Cubic Au7Sn from first principles

Au7Sn was modelled from Pt7Sn (Fm-3m; itself a constructed crystal) by replacing Pt by Au.

Method
The geometry is from r2SCAN (our DFT code, 500 eV cutoff) under symmetry constraints. Values from the hybrid HSE06 (our DFT code) and PBEsol (our DFT code) follow a separate relaxation.

Computing times, on virtual CPUs of a shared AMD EPYC server
Method | k-points | One run
r2SCAN (our DFT code) | 9×9×9 | 37 s on 1 CPU
PBEsol (our DFT code) | 9×9×9 | 37 s on 1 CPU
r2SCAN-L (VASP) | 9×9×9 | not given
LAK (VASP) | 9×9×9 | not given
HSE06 (our DFT code) | 7×7×7 | 41 s on 8 CPUs
HSE12s (our DFT code) | 7×7×7 | 43 s on 8 CPUs
One run is the wall time to compute the 8-atom cell from scratch, at fixed geometry with those k-points, plus any analysis of its bands, orbitals and charges, which differs between methods.

The resistivity is only the part that phonons cause in a perfect, ordered crystal, by the Boltzmann equation with harmonic phonons and no thermal expansion. In tests, half of 74 compounds measured 1.1 to 2 times r2SCAN's value, or 1.2 to 2.1 times PBEsol's, in part from their defects. A quarter measured more, carbides often several times as much, and a few about a third less than was computed. Spin-orbit coupling is left out, and can matter with Au: in tests with Ta, W, Re, Ir and Pt, leaving it out put the resistivity 4 to 36% low. HSE06 tends to make a metal's bands too wide and its moments too large, so a GGA is often nearer to measurement.

Properties
Method | Formation energy (eV/atom) | Volume per atom (Å³) | Resistivity from phonons at 300 K (mean over directions), in μΩ cm | Bulk modulus (GPa)
r2SCAN | 0.009 | 18.18 | 18.4 | n/a
HSE06 | −0.009 | 18.20 | n/a | 131
PBEsol | −0.024 | 17.66 | 18.2 | 152

It has no band gap in r2SCAN, and the states at the Fermi level are mainly Au s, Au d and Sn p. It has none in HSE06 or HSE12s either. LAK in the program VASP disagrees on the volume per atom, giving 19.91 Å³.

Stability
At 0 K, r2SCAN finds no imaginary vibration in a supercell of 64 atoms.

Structure
The crystal is cubic (Fm-3m). Its primitive cell in extended XYZ format, in Å:
8
Lattice="0 4.1743 4.1743 4.1743 0 4.1743 4.1743 4.1743 0" pbc="T T T"
Sn 4.174 4.174 4.174
Au 0 0 0
Au 0 2.087 2.087
Au 2.087 4.174 2.087
Au 4.174 2.087 2.087
Au 2.087 0 2.087
Au 2.087 2.087 4.174
Au 2.087 2.087 0